Relaxed structures from a DFT study of Si on an inner site of N in free-standing monolayer MoSi2N4

They can include metastable forms and reference structures, such as a clean host or a free molecule. Learned potentials proposed many of the starting structures, and made any amorphous part.

A slab (Mo36N143Si73, charge +1, net moment 2 μB), relaxed in rev-vdW-DF2:
252
Lattice="17.4158 0 0 -8.7079 15.0825 0 0 0 23" pbc="T T F"
N 1.457 0.834 7.878
N 4.366 0.831 7.88
N 7.259 0.837 7.899
N 10.156 0.836 7.9
N 13.05 0.832 7.882
N 15.957 0.835 7.882
N -0.001 3.36 7.882
N 2.904 3.354 7.897
N 5.804 3.351 7.905
N 8.707 3.352 7.902
N 11.609 3.352 7.903
N 14.511 3.353 7.902
N -1.452 5.878 7.883
N 1.451 5.875 7.889
N 4.353 5.865 7.906
N 7.256 5.866 7.903
N 10.158 5.866 7.902
N 13.061 5.866 7.903
N -2.903 8.383 7.9
N 0 8.384 7.901
N 2.903 8.381 7.903
N 5.805 8.379 7.904
N 8.707 8.38 7.903
N 11.61 8.38 7.902
N -4.352 10.892 7.9
N -1.45 10.893 7.899
N 1.451 10.893 7.901
N 4.353 10.892 7.903
N 7.256 10.894 7.906
N 10.159 10.894 7.905
N -5.794 13.4 7.88
N -2.897 13.404 7.899
N 0.001 13.405 7.899
N 2.899 13.404 7.901
N 5.797 13.402 7.888
N 8.707 13.405 7.897
Si -0.001 1.677 8.371
Si 2.912 1.67 8.366
Si 5.808 1.673 8.39
Si 8.707 1.676 8.394
Si 11.607 1.674 8.391
Si 14.503 1.67 8.377
Si -1.451 4.201 8.377
Si 1.449 4.197 8.38
Si 4.353 4.19 8.4
Si 7.256 4.19 8.396
Si 10.158 4.19 8.395
Si 13.061 4.19 8.398
Si -2.903 6.707 8.391
Si -0.001 6.708 8.39
Si 2.901 6.705 8.394
Si 5.805 6.703 8.397
Si 8.707 6.704 8.395
Si 11.61 6.704 8.395
Si -4.354 9.218 8.394
Si -1.451 9.219 8.393
Si 1.452 9.218 8.395
Si 4.354 9.217 8.396
Si 7.257 9.218 8.397
Si 10.159 9.218 8.396
Si -5.802 11.73 8.391
Si -2.9 11.729 8.392
Si 0 11.731 8.393
Si 2.902 11.73 8.394
Si 5.803 11.731 8.394
Si 8.707 11.731 8.4
Si -7.247 14.24 8.366
Si -4.349 14.242 8.387
Si -1.449 14.243 8.392
Si 1.45 14.244 8.393
Si 4.349 14.243 8.389
Si 7.249 14.243 8.38
N 14.458 1.639 10.12
N -0.001 1.676 10.105
N 2.954 1.654 10.11
N 5.813 1.672 10.14
N 8.706 1.676 10.141
N 11.601 1.674 10.14
N 1.452 4.225 10.125
N 4.353 4.19 10.149
N 7.256 4.191 10.143
N 10.157 4.191 10.143
N 13.057 4.192 10.146
N -1.447 4.254 10.12
N -2.906 6.713 10.14
N -0.001 6.71 10.142
N 2.903 6.707 10.143
N 5.805 6.702 10.145
N 8.706 6.704 10.143
N 11.608 6.705 10.143
N -4.355 9.218 10.141
N -1.451 9.221 10.141
N 1.452 9.219 10.143
N 4.354 9.217 10.143
N 7.258 9.218 10.145
N 10.157 9.217 10.143
N -5.799 11.727 10.141
N -2.9 11.729 10.14
N 0 11.731 10.141
N 2.902 11.73 10.143
N 5.802 11.729 10.143
N 8.707 11.732 10.149
N -7.213 14.212 10.111
N -4.348 14.241 10.139
N -1.448 14.243 10.14
N 1.448 14.242 10.141
N 4.348 14.242 10.142
N 7.227 14.226 10.125
Mo 1.52 2.524 11.306
Mo 15.89 2.555 11.309
Mo 8.732 15.019 11.306
Mo 8.708 -0.001 11.385
Mo 14.5 0.001 11.388
Mo 4.366 2.507 11.39
Mo 7.258 2.514 11.385
Mo 10.154 2.514 11.385
Mo 13.045 2.509 11.388
Mo -2.906 5.044 11.388
Mo -0.007 5.039 11.388
Mo 2.899 5.035 11.393
Mo 5.805 5.026 11.388
Mo 8.707 5.029 11.387
Mo 11.608 5.029 11.386
Mo -4.357 7.546 11.385
Mo -1.453 7.548 11.385
Mo 1.453 7.545 11.386
Mo 4.354 7.543 11.386
Mo 7.256 7.542 11.387
Mo 10.158 7.542 11.387
Mo -5.805 10.053 11.385
Mo -2.902 10.056 11.385
Mo 0 10.057 11.386
Mo 2.902 10.056 11.386
Mo 5.804 10.054 11.386
Mo 8.709 10.056 11.388
Mo -7.245 12.563 11.39
Mo -4.348 12.565 11.383
Mo -1.45 12.568 11.385
Mo 1.45 12.568 11.386
Mo 4.351 12.566 11.386
Mo 7.248 12.568 11.393
Mo -5.801 15.08 11.385
Mo -2.896 15.08 11.383
Mo 2.895 15.081 11.385
N 5.815 1.671 12.628
N 8.707 1.676 12.629
N 11.599 1.673 12.629
N 14.504 1.668 12.647
N -1.45 4.2 12.647
N 1.439 4.173 12.644
N 4.351 4.188 12.63
N 7.257 4.19 12.63
N 10.157 4.19 12.629
N 13.059 4.191 12.628
N -2.906 6.714 12.629
N -0.002 6.709 12.628
N 2.904 6.71 12.63
N 5.805 6.703 12.63
N 8.707 6.704 12.631
N 11.609 6.705 12.629
N -4.355 9.218 12.629
N -1.451 9.221 12.63
N 1.451 9.219 12.63
N 4.353 9.217 12.63
N 7.257 9.218 12.63
N 10.159 9.217 12.63
N -5.796 11.725 12.628
N -2.9 11.73 12.629
N -0.001 11.731 12.63
N 2.901 11.73 12.63
N 5.8 11.726 12.63
N 8.708 11.734 12.631
N -4.351 14.243 12.626
N -1.449 14.243 12.629
N 1.448 14.242 12.63
N 4.348 14.244 12.628
N -7.25 14.256 12.65
N 7.265 14.264 12.644
N 2.897 1.664 12.65
Si -0.047 1.706 12.842
Si 2.906 1.668 14.414
Si 5.811 1.674 14.375
Si 8.707 1.676 14.376
Si 11.603 1.675 14.375
Si 14.507 1.671 14.411
Si -1.45 4.197 14.41
Si 1.448 4.195 14.409
Si 4.353 4.189 14.376
Si 7.257 4.19 14.377
Si 10.159 4.19 14.376
Si 13.061 4.19 14.374
Si -2.906 6.71 14.375
Si -0.001 6.711 14.377
Si 2.905 6.709 14.376
Si 5.805 6.703 14.377
Si 8.708 6.704 14.378
Si 11.61 6.704 14.376
Si -4.354 9.217 14.376
Si -1.452 9.22 14.377
Si 1.452 9.219 14.377
Si 4.354 9.217 14.377
Si 7.257 9.217 14.377
Si 10.159 9.217 14.377
Si -5.801 11.726 14.375
Si -2.901 11.729 14.377
Si 0 11.731 14.377
Si 2.901 11.729 14.377
Si 5.802 11.726 14.376
Si 8.708 11.732 14.377
Si -7.248 14.246 14.414
Si -4.347 14.241 14.375
Si -1.449 14.244 14.377
Si 1.449 14.244 14.377
Si 4.347 14.242 14.377
Si 7.251 14.245 14.41
N 4.368 0.833 14.871
N 7.26 0.836 14.871
N 10.155 0.837 14.871
N 13.046 0.833 14.872
N 2.902 3.35 14.886
N 5.805 3.35 14.869
N 8.708 3.352 14.87
N 11.61 3.351 14.869
N 14.513 3.352 14.885
N -1.455 5.881 14.872
N 1.454 5.878 14.867
N 4.353 5.865 14.87
N 7.256 5.865 14.871
N 10.159 5.866 14.871
N 13.062 5.866 14.869
N -2.904 8.384 14.871
N 0 8.384 14.871
N 2.903 8.382 14.872
N 5.805 8.379 14.87
N 8.708 8.38 14.871
N 11.61 8.38 14.87
N -4.351 10.891 14.871
N -1.45 10.894 14.872
N 1.451 10.893 14.871
N 4.352 10.891 14.871
N 7.256 10.894 14.87
N 10.16 10.894 14.869
N -5.794 13.397 14.871
N -2.898 13.404 14.869
N 0 13.405 14.872
N 2.898 13.404 14.871
N 5.796 13.398 14.867
N 8.709 13.408 14.886
Si 0.001 1.675 14.97
N 1.527 0.794 15.122
N 15.888 0.793 15.118
N 0.001 3.441 15.118

A slab (Mo36N143Si73, net moment 1 μB), relaxed in r2SCAN+rVV10:
252
Lattice="17.3378 0 0 -8.6689 15.015 0 0 0 23" pbc="T T F"
N 4.34 0.831 7.645
N 12.997 0.831 7.644
N -1.445 5.846 7.643
N 1.445 5.846 7.644
N -5.774 13.343 7.645
N 5.773 13.343 7.645
N 1.444 0.834 7.665
N 7.226 0.833 7.654
N 10.111 0.833 7.654
N 15.893 0.834 7.665
N 0 3.337 7.664
N 2.889 3.336 7.661
N 5.779 3.336 7.657
N 8.668 3.337 7.658
N 11.557 3.336 7.657
N 14.448 3.337 7.66
N 4.334 5.84 7.657
N 7.224 5.839 7.659
N 10.113 5.839 7.659
N 13.003 5.84 7.657
N -2.89 8.344 7.654
N 0 8.346 7.652
N 2.889 8.344 7.654
N 5.779 8.342 7.658
N 8.669 8.342 7.659
N 11.558 8.342 7.658
N -4.333 10.843 7.654
N -1.444 10.845 7.653
N 1.443 10.845 7.653
N 4.332 10.843 7.654
N 7.223 10.844 7.658
N 10.114 10.844 7.658
N -2.886 13.344 7.652
N -0.001 13.346 7.653
N 2.885 13.344 7.652
N 8.669 13.347 7.662
Si 5.78 1.666 8.147
Si 11.557 1.666 8.147
Si -2.889 6.675 8.146
Si 0 6.677 8.143
Si 2.888 6.675 8.147
Si -1.445 9.178 8.148
Si 1.444 9.178 8.148
Si -5.777 11.679 8.147
Si -2.889 11.678 8.149
Si 0 11.678 8.149
Si 2.888 11.678 8.149
Si 5.777 11.679 8.147
Si -4.332 14.179 8.144
Si -1.444 14.18 8.149
Si 1.443 14.18 8.149
Si 4.331 14.179 8.144
Si 0 1.668 8.18
Si 2.893 1.664 8.152
Si 8.668 1.667 8.151
Si 14.444 1.664 8.151
Si -1.444 4.176 8.15
Si 1.443 4.176 8.151
Si 4.333 4.17 8.153
Si 7.223 4.17 8.153
Si 10.114 4.17 8.153
Si 13.004 4.17 8.152
Si 5.778 6.673 8.153
Si 8.669 6.673 8.154
Si 11.559 6.673 8.153
Si -4.334 9.176 8.151
Si 4.333 9.176 8.151
Si 7.224 9.176 8.154
Si 10.113 9.176 8.154
Si 8.669 11.68 8.154
Si -7.219 14.18 8.153
Si 7.218 14.18 8.152
N 2.924 1.642 9.88
N 14.412 1.641 9.878
N 0 1.669 9.91
N 5.788 1.666 9.884
N 8.668 1.667 9.887
N 11.548 1.666 9.883
N -1.44 4.215 9.878
N 1.439 4.214 9.879
N 4.338 4.173 9.888
N 7.225 4.171 9.889
N 10.112 4.171 9.889
N 12.999 4.173 9.887
N -2.893 6.683 9.883
N 0 6.687 9.881
N 2.892 6.683 9.883
N 5.78 6.674 9.889
N 8.668 6.673 9.889
N 11.557 6.674 9.889
N -4.334 9.176 9.887
N -1.445 9.18 9.884
N 1.444 9.18 9.884
N 4.333 9.176 9.887
N 7.224 9.174 9.889
N 10.113 9.175 9.889
N -5.773 11.672 9.884
N -2.886 11.676 9.884
N 0 11.678 9.884
N 2.885 11.676 9.884
N 5.772 11.672 9.884
N 8.668 11.675 9.889
N -7.184 14.164 9.88
N -4.324 14.174 9.882
N -1.442 14.178 9.884
N 1.441 14.178 9.884
N 4.323 14.174 9.881
N 7.183 14.164 9.88
Mo 1.495 2.532 11.12
Mo 4.35 2.497 11.128
Mo 7.227 2.501 11.132
Mo 10.109 2.501 11.131
Mo 12.987 2.497 11.127
Mo 15.841 2.533 11.118
Mo -2.894 5.022 11.127
Mo -0.001 5.025 11.125
Mo 2.893 5.022 11.127
Mo 5.781 5.006 11.133
Mo 8.668 5.005 11.133
Mo 11.556 5.006 11.132
Mo -4.336 7.511 11.131
Mo -1.446 7.516 11.129
Mo 1.445 7.516 11.129
Mo 4.335 7.511 11.132
Mo 7.224 7.507 11.133
Mo 10.113 7.507 11.133
Mo -5.777 10.007 11.132
Mo -2.888 10.011 11.131
Mo 0 10.013 11.13
Mo 2.888 10.011 11.131
Mo 5.776 10.007 11.132
Mo 8.668 10.008 11.133
Mo -7.212 12.502 11.129
Mo -4.328 12.508 11.13
Mo -1.443 12.511 11.13
Mo 1.442 12.511 11.13
Mo 4.327 12.508 11.129
Mo 7.211 12.502 11.128
Mo -5.762 15.005 11.127
Mo -2.882 15.011 11.129
Mo 0 15.013 11.131
Mo 2.882 15.011 11.129
Mo 5.761 15.005 11.126
Mo 8.668 14.957 11.121
N 2.918 1.66 12.373
N 5.787 1.664 12.377
N 8.668 1.666 12.377
N 11.55 1.664 12.376
N 14.419 1.661 12.372
N -1.453 4.2 12.37
N 1.452 4.2 12.371
N 4.335 4.171 12.375
N 7.224 4.17 12.377
N 10.113 4.17 12.377
N 13.002 4.171 12.375
N -2.891 6.682 12.376
N 0 6.684 12.374
N 2.89 6.682 12.376
N 5.779 6.674 12.377
N 8.668 6.673 12.378
N 11.558 6.674 12.377
N -4.333 9.177 12.377
N -1.444 9.179 12.376
N 1.444 9.179 12.376
N 4.332 9.177 12.377
N 7.223 9.175 12.377
N 10.114 9.175 12.377
N -5.772 11.673 12.377
N -2.886 11.677 12.377
N 0 11.678 12.376
N 2.886 11.677 12.376
N 5.771 11.673 12.377
N 8.668 11.678 12.376
N -7.203 14.16 12.373
N -4.326 14.175 12.376
N -1.442 14.178 12.377
N 1.442 14.178 12.376
N 4.325 14.175 12.375
N 7.202 14.161 12.373
Si -0.003 1.673 12.726
Si 2.895 1.682 14.09
Si 5.779 1.666 14.108
Si 8.669 1.667 14.11
Si 11.558 1.666 14.108
Si 14.442 1.682 14.088
Si -1.461 4.168 14.086
Si 1.461 4.168 14.087
Si 4.341 4.174 14.105
Si 7.225 4.17 14.11
Si 10.112 4.17 14.11
Si 12.996 4.174 14.104
Si -2.889 6.674 14.108
Si 0 6.673 14.105
Si 2.888 6.674 14.108
Si 5.779 6.674 14.11
Si 8.668 6.673 14.111
Si 11.558 6.674 14.11
Si -4.334 9.176 14.111
Si -1.444 9.176 14.109
Si 1.444 9.176 14.109
Si 4.333 9.176 14.111
Si 7.223 9.175 14.11
Si 10.114 9.175 14.11
Si -5.778 11.678 14.109
Si -2.889 11.678 14.11
Si 0 11.678 14.11
Si 2.888 11.678 14.11
Si 5.777 11.679 14.109
Si 8.669 11.67 14.106
Si -7.234 14.168 14.09
Si -4.334 14.18 14.106
Si -1.445 14.179 14.11
Si 1.444 14.179 14.11
Si 4.334 14.18 14.106
Si 7.233 14.168 14.089
N 4.325 0.835 14.609
N 7.222 0.833 14.609
N 10.115 0.833 14.609
N 13.012 0.835 14.609
N 1.403 0.858 14.613
N 15.937 0.859 14.609
N -0.001 3.281 14.601
N 2.887 3.335 14.613
N 5.778 3.335 14.608
N 8.668 3.335 14.609
N 11.559 3.335 14.608
N 14.45 3.335 14.612
N -1.441 5.829 14.608
N 1.441 5.829 14.609
N 4.332 5.839 14.608
N 7.223 5.839 14.609
N 10.114 5.839 14.609
N 13.005 5.839 14.608
N -2.888 8.341 14.609
N 0 8.339 14.608
N 2.887 8.341 14.609
N 5.778 8.342 14.609
N 8.668 8.342 14.609
N 11.559 8.342 14.609
N -4.334 10.846 14.609
N -1.445 10.844 14.609
N 1.444 10.844 14.609
N 4.334 10.846 14.609
N 7.223 10.845 14.609
N 10.114 10.845 14.609
N -2.891 13.347 14.609
N 0 13.346 14.609
N 2.891 13.347 14.609
N 8.669 13.349 14.614
N -5.785 13.353 14.61
N 5.785 13.354 14.609
Si 0.001 1.666 15.357

A slab (Mo36N143Si73, net moment 1 μB), relaxed in rev-vdW-DF2:
252
Lattice="17.4158 0 0 -8.7079 15.0825 0 0 0 23" pbc="T T F"
N 1.458 0.835 7.872
N 4.366 0.832 7.871
N 7.26 0.837 7.888
N 10.156 0.837 7.888
N 13.05 0.832 7.871
N 15.957 0.835 7.873
N 0 3.36 7.872
N 2.905 3.353 7.887
N 5.806 3.352 7.893
N 8.708 3.352 7.892
N 11.61 3.352 7.893
N 14.511 3.353 7.888
N -1.452 5.879 7.868
N 1.452 5.878 7.869
N 4.354 5.866 7.893
N 7.257 5.866 7.891
N 10.159 5.866 7.891
N 13.062 5.866 7.893
N -2.903 8.383 7.888
N 0 8.387 7.886
N 2.903 8.383 7.889
N 5.806 8.38 7.892
N 8.708 8.38 7.893
N 11.61 8.38 7.892
N -4.352 10.892 7.89
N -1.451 10.895 7.888
N 1.451 10.894 7.888
N 4.353 10.892 7.891
N 7.257 10.895 7.895
N 10.159 10.895 7.895
N -5.796 13.402 7.875
N -2.898 13.404 7.889
N 0 13.406 7.887
N 2.898 13.404 7.89
N 5.796 13.402 7.876
N 8.708 13.407 7.89
Si 0 1.678 8.373
Si 2.911 1.672 8.372
Si 5.808 1.674 8.387
Si 8.708 1.676 8.39
Si 11.608 1.674 8.387
Si 14.504 1.671 8.373
Si -1.45 4.2 8.375
Si 1.45 4.2 8.375
Si 4.353 4.189 8.395
Si 7.256 4.19 8.392
Si 10.159 4.19 8.392
Si 13.062 4.189 8.395
Si -2.901 6.706 8.386
Si 0 6.709 8.381
Si 2.901 6.706 8.387
Si 5.805 6.703 8.392
Si 8.708 6.704 8.392
Si 11.611 6.704 8.392
Si -4.354 9.218 8.39
Si -1.451 9.219 8.388
Si 1.451 9.219 8.388
Si 4.354 9.218 8.391
Si 7.257 9.218 8.393
Si 10.159 9.218 8.393
Si -5.802 11.732 8.389
Si -2.901 11.73 8.389
Si 0 11.731 8.389
Si 2.901 11.73 8.39
Si 5.803 11.732 8.39
Si 8.708 11.733 8.397
Si -7.247 14.244 8.374
Si -4.349 14.243 8.386
Si -1.449 14.244 8.389
Si 1.449 14.244 8.389
Si 4.349 14.243 8.386
Si 7.248 14.244 8.376
N 2.961 1.641 10.11
N 14.455 1.639 10.111
N 0 1.676 10.102
N 5.815 1.673 10.133
N 8.708 1.676 10.135
N 11.601 1.673 10.133
N -1.448 4.246 10.111
N 1.448 4.244 10.112
N 4.356 4.191 10.14
N 7.258 4.191 10.136
N 10.158 4.191 10.136
N 13.06 4.191 10.139
N -2.905 6.711 10.132
N 0 6.714 10.128
N 2.904 6.71 10.133
N 5.806 6.704 10.136
N 8.708 6.705 10.136
N 11.61 6.704 10.136
N -4.354 9.218 10.135
N -1.451 9.221 10.133
N 1.451 9.22 10.133
N 4.354 9.218 10.135
N 7.258 9.218 10.137
N 10.158 9.218 10.137
N -5.8 11.728 10.136
N -2.9 11.729 10.135
N 0 11.731 10.133
N 2.9 11.729 10.135
N 5.8 11.728 10.136
N 8.708 11.732 10.143
N -7.221 14.22 10.115
N -4.346 14.241 10.135
N -1.447 14.242 10.133
N 1.447 14.242 10.133
N 4.346 14.241 10.135
N 7.222 14.221 10.117
Mo 1.519 2.544 11.302
Mo 15.896 2.548 11.302
Mo 8.71 15.01 11.311
Mo 2.918 0.004 11.383
Mo 14.497 0.005 11.384
Mo 4.369 2.505 11.384
Mo 7.261 2.515 11.38
Mo 10.155 2.515 11.38
Mo 13.046 2.505 11.384
Mo -2.904 5.042 11.382
Mo 0 5.04 11.378
Mo 2.903 5.041 11.383
Mo 5.805 5.028 11.381
Mo 8.708 5.028 11.381
Mo 11.61 5.028 11.381
Mo -4.355 7.544 11.379
Mo -1.451 7.548 11.378
Mo 1.451 7.547 11.378
Mo 4.355 7.543 11.379
Mo 7.257 7.542 11.381
Mo 10.158 7.542 11.381
Mo -5.802 10.054 11.38
Mo -2.902 10.056 11.38
Mo 0 10.056 11.379
Mo 2.902 10.055 11.38
Mo 5.802 10.054 11.38
Mo 8.708 10.055 11.383
Mo -7.247 12.566 11.387
Mo -4.348 12.564 11.38
Mo -1.448 12.568 11.38
Mo 1.449 12.568 11.38
Mo 4.348 12.564 11.38
Mo 7.247 12.567 11.388
Mo -2.895 15.08 11.379
Mo 0 15.08 11.38
Mo 2.895 15.08 11.379
N 2.909 1.665 12.648
N 5.817 1.672 12.626
N 8.708 1.676 12.625
N 11.599 1.672 12.627
N 14.506 1.666 12.648
N -1.447 4.194 12.64
N 1.446 4.192 12.64
N 4.354 4.19 12.625
N 7.258 4.19 12.626
N 10.158 4.19 12.626
N 13.062 4.191 12.625
N -2.905 6.713 12.625
N 0 6.711 12.624
N 2.905 6.712 12.625
N 5.805 6.704 12.626
N 8.708 6.705 12.626
N 11.61 6.704 12.625
N -4.353 9.218 12.625
N -1.45 9.22 12.625
N 1.45 9.219 12.625
N 4.353 9.218 12.625
N 7.256 9.217 12.626
N 10.159 9.217 12.626
N -5.797 11.725 12.625
N -2.9 11.729 12.625
N 0 11.731 12.626
N 2.9 11.729 12.626
N 5.797 11.725 12.625
N 8.708 11.734 12.626
N -4.346 14.243 12.624
N -1.447 14.242 12.627
N 1.447 14.242 12.627
N 4.346 14.243 12.625
N -7.257 14.261 12.643
N 7.258 14.262 12.643
Si -0.004 1.732 12.827
Si 2.905 1.668 14.407
Si 5.812 1.674 14.369
Si 8.708 1.675 14.37
Si 11.604 1.674 14.369
Si 14.51 1.668 14.407
Si -1.449 4.194 14.396
Si 1.449 4.193 14.397
Si 4.353 4.188 14.367
Si 7.256 4.189 14.369
Si 10.159 4.189 14.369
Si 13.063 4.188 14.367
Si -2.904 6.708 14.367
Si 0 6.709 14.368
Si 2.903 6.708 14.367
Si 5.805 6.702 14.369
Si 8.708 6.703 14.37
Si 11.611 6.702 14.369
Si -4.353 9.216 14.369
Si -1.451 9.218 14.369
Si 1.451 9.218 14.369
Si 4.353 9.216 14.369
Si 7.256 9.217 14.37
Si 10.159 9.217 14.37
Si -5.801 11.726 14.368
Si -2.9 11.729 14.37
Si 0 11.73 14.371
Si 2.9 11.729 14.37
Si 5.801 11.726 14.368
Si 8.708 11.733 14.369
Si -7.248 14.248 14.406
Si -4.346 14.241 14.37
Si -1.449 14.243 14.371
Si 1.449 14.243 14.371
Si 4.346 14.241 14.37
Si 7.248 14.248 14.406
N 4.37 0.832 14.873
N 7.261 0.836 14.872
N 10.155 0.836 14.873
N 13.045 0.832 14.873
Si -0.001 1.657 14.949
N 2.902 3.35 14.886
N 5.805 3.35 14.869
N 8.708 3.351 14.87
N 11.611 3.35 14.869
N 14.514 3.35 14.886
N -1.454 5.878 14.87
N 1.454 5.878 14.87
N 4.353 5.865 14.869
N 7.256 5.865 14.871
N 10.159 5.865 14.871
N 13.063 5.865 14.868
N -2.903 8.382 14.871
N 0 8.383 14.871
N 2.903 8.382 14.871
N 5.805 8.379 14.87
N 8.708 8.379 14.87
N 11.611 8.379 14.87
N -4.351 10.89 14.87
N -1.45 10.892 14.872
N 1.45 10.892 14.872
N 4.351 10.89 14.871
N 7.256 10.894 14.869
N 10.16 10.894 14.869
N -5.794 13.396 14.869
N -2.897 13.403 14.871
N 0 13.404 14.873
N 2.897 13.403 14.871
N 5.794 13.396 14.869
N 8.708 13.408 14.885
N 1.532 0.789 15.13
N 15.882 0.788 15.132
N 0 3.43 15.101
